Relaxed structures: P-3m1 Co2AlSi2(0001) on Fm-3m InTe(111)

4 cells of Co2AlSi2(0001) on 3 of InTe(111), with [2-1-10] along [1-21]; the film is strained by −2.3% and −2.3% in the plane and +1.5% along its normal. The learned potential PET-MAD placed the film on the substrate, for up to three pairs of terminations. DFT then relaxed up to 6 Å on each side of the interface, with the rest of the substrate held and the rest of the film rigid, and the same atoms of each slab alone.

The interface (12 Al, 24 Co, 12 In, 24 Si and 12 Te atoms), relaxed in r2SCAN+rVV10:
84
Lattice="0 7.5903 0 -6.5734 -3.7952 0 0 0 40.32" pbc="T T F"
Te -2.194 1.25 6.882
Te -4.385 5.045 6.882
Te -0.003 5.045 6.882
In -4.383 -0.016 8.264
In -2.191 3.779 8.264
In 0 7.574 8.264
Te -2.193 -1.262 10.359
Te -4.384 2.534 10.359
Te -0.002 2.534 10.359
In -4.382 -2.53 12.025
In -2.191 1.265 12.025
In 0 5.06 12.025
Te -4.382 0 13.814
Te 0 0 13.814
Te -2.191 3.795 13.814
In -6.57 -1.267 15.502
In -2.204 -1.269 15.662
In -4.386 2.529 15.659
Te -4.421 -2.44 17.424
Te -2.118 1.248 17.408
Te -0.069 4.994 17.409
In -3.925 -0.005 19.225
In -2.418 4.185 19.217
In -0.252 7.183 19.22
Si -5.442 -3.071 21.117
Si -5.622 0.601 21.114
Si -2.134 2.41 21.115
Si -2.203 6.304 21.072
Co -3.302 0.599 21.836
Co -3.291 4.411 21.84
Co -0.027 6.309 21.847
Co -0.016 2.508 21.946
Al -4.397 2.509 22.547
Al -4.389 -1.283 22.674
Al -1.113 0.604 22.676
Al -1.117 4.412 22.68
Co -5.48 0.627 23.433
Co -2.226 2.512 23.433
Co -5.484 4.39 23.434
Co -2.207 6.305 23.421
Si -3.305 0.626 24.27
Si -0.014 2.51 24.282
Si -3.312 4.399 24.27
Si -0.001 6.301 24.27
Si -5.492 0.616 25.685
Si -2.214 2.507 25.685
Si -5.49 4.402 25.686
Si -2.207 6.304 25.677
Co -3.303 0.612 26.537
Co -0.016 2.51 26.537
Co -3.303 4.407 26.537
Co -0.016 6.305 26.537
Al -4.398 -1.286 27.301
Al -1.111 0.612 27.301
Al -4.398 2.509 27.301
Al -1.111 4.407 27.301
Co -5.494 0.612 28.068
Co -2.207 2.509 28.068
Co -5.494 4.407 28.068
Co -2.207 6.305 28.068
Si -3.303 0.613 28.911
Si -0.017 2.511 28.911
Si -3.303 4.409 28.911
Si -0.017 6.306 28.911
Si -5.495 0.617 30.34
Si -2.209 2.514 30.34
Si -5.495 4.412 30.34
Si -2.209 6.309 30.34
Co -3.303 0.617 31.148
Co -0.017 2.515 31.148
Co -3.303 4.412 31.148
Co -0.017 6.31 31.148
Al -4.399 -1.281 32.017
Al -1.113 0.617 32.017
Al -4.399 2.515 32.017
Al -1.113 4.412 32.017
Co -5.493 0.617 32.728
Co -2.206 2.514 32.728
Co -5.493 4.412 32.728
Co -2.206 6.309 32.728
Si -3.304 0.616 33.479
Si -0.017 2.514 33.479
Si -3.304 4.412 33.479
Si -0.017 6.309 33.479

The strained slab of P-3m1 Co2AlSi2(0001) alone (12 Al, 24 Co and 24 Si atoms), relaxed in r2SCAN+rVV10:
60
Lattice="0 7.5903 0 -6.5734 -3.7952 0 0 0 25.6" pbc="T T F"
Si -5.501 0.615 6.6
Si -2.214 2.513 6.6
Si -5.501 4.41 6.6
Si -2.214 6.308 6.6
Co -3.31 0.616 7.353
Co -0.023 2.513 7.353
Co -3.31 4.411 7.353
Co -0.023 6.308 7.353
Al -4.405 -1.281 8.087
Al -1.118 0.616 8.087
Al -4.405 2.514 8.087
Al -1.118 4.411 8.087
Co -5.5 0.617 8.933
Co -2.214 2.514 8.933
Co -5.5 4.412 8.933
Co -2.214 6.309 8.933
Si -3.309 0.616 9.759
Si -0.022 2.514 9.759
Si -3.309 4.412 9.759
Si -0.022 6.309 9.759
Si -5.501 0.615 11.177
Si -2.215 2.512 11.177
Si -5.501 4.41 11.177
Si -2.215 6.307 11.177
Co -3.31 0.615 12.035
Co -0.023 2.513 12.035
Co -3.31 4.41 12.035
Co -0.023 6.308 12.035
Al -4.405 -1.282 12.799
Al -1.119 0.615 12.799
Al -4.405 2.513 12.799
Al -1.119 4.41 12.799
Co -5.501 0.615 13.566
Co -2.214 2.513 13.566
Co -5.501 4.41 13.566
Co -2.214 6.308 13.566
Si -3.311 0.617 14.409
Si -0.024 2.514 14.409
Si -3.311 4.412 14.409
Si -0.024 6.309 14.409
Si -5.503 -3.175 15.838
Si -2.216 -1.278 15.838
Si -5.503 0.62 15.838
Si -2.216 2.517 15.838
Co -3.311 0.62 16.646
Co -0.024 2.518 16.646
Co -3.311 4.416 16.646
Co -0.024 6.313 16.646
Al -4.407 -1.277 17.514
Al -1.12 0.62 17.514
Al -4.407 2.518 17.514
Al -1.12 4.416 17.514
Co -5.5 -3.175 18.226
Co -2.214 -1.278 18.226
Co -5.5 0.62 18.226
Co -2.214 2.518 18.226
Si -3.311 0.62 18.977
Si -0.025 2.517 18.977
Si -3.311 4.415 18.977
Si -0.025 6.313 18.977

The interface (12 Al, 24 Co, 12 In, 24 Si and 12 Te atoms), relaxed in r2SCAN+rVV10:
84
Lattice="0 7.5903 0 -6.5734 -3.7952 0 0 0 40.32" pbc="T T F"
In -6.567 -1.264 6.564
In -4.376 2.531 6.564
In -2.185 6.326 6.564
Te -6.573 1.264 8.509
Te -2.19 1.264 8.509
Te -4.381 5.059 8.509
In -4.38 -0.003 10.31
In -6.572 3.793 10.31
In -2.189 3.793 10.31
Te -2.191 -1.265 12.136
Te -4.382 2.53 12.136
Te 0 2.53 12.136
In -4.382 -2.53 13.925
In -2.191 1.265 13.925
In 0 5.06 13.925
Te -2.217 3.75 15.623
Te -6.549 3.805 15.691
Te -4.412 -0.018 15.786
In -2.102 6.249 17.409
In -4.336 2.546 17.464
In -0.132 2.502 17.681
Te -4.375 5.004 18.99
Te -2.354 1.057 19.449
Te -6.396 1.51 19.515
Si -4.927 0.185 21.425
Si -1.461 2.425 21.434
Si -4.806 4.196 21.414
Si -1.663 5.89 21.431
Co -2.703 0.27 21.97
Co -5.944 2.224 22.045
Co -5.961 -1.565 22.303
Co -2.656 4.119 22.315
Al -0.498 0.312 22.841
Al -3.762 2.198 22.868
Al -3.762 -1.57 23.005
Al -0.461 4.146 23.074
Co -4.83 0.35 23.747
Co -1.592 2.182 23.75
Co -4.88 4.088 23.749
Co -1.56 6.059 23.748
Si -5.97 -1.611 24.606
Si -2.658 0.336 24.591
Si -5.939 2.246 24.584
Si -2.691 4.089 24.608
Si -4.856 0.323 26.003
Si -1.581 2.205 26.006
Si -4.869 4.104 26.008
Si -1.574 6.02 26.004
Co -5.958 -1.58 26.858
Co -2.672 0.318 26.858
Co -5.958 2.216 26.858
Co -2.672 4.113 26.858
Al -3.767 -1.58 27.622
Al -0.48 0.318 27.622
Al -3.767 2.215 27.622
Al -0.48 4.113 27.622
Co -4.863 0.318 28.39
Co -1.576 2.215 28.39
Co -4.863 4.113 28.39
Co -1.576 6.011 28.39
Si -5.959 -1.578 29.232
Si -2.672 0.319 29.232
Si -5.959 2.217 29.232
Si -2.672 4.115 29.232
Si -4.864 0.323 30.662
Si -1.578 2.22 30.662
Si -4.864 4.118 30.662
Si -1.578 6.015 30.662
Co -5.959 -1.574 31.47
Co -2.672 0.323 31.47
Co -5.959 2.221 31.47
Co -2.672 4.118 31.47
Al -3.768 -1.575 32.338
Al -0.481 0.323 32.338
Al -3.768 2.221 32.338
Al -0.481 4.118 32.338
Co -4.862 0.323 33.05
Co -1.575 2.22 33.05
Co -4.862 4.118 33.05
Co -1.575 6.015 33.05
Si -5.96 -1.575 33.801
Si -2.673 0.322 33.801
Si -5.96 2.22 33.801
Si -2.673 4.118 33.801
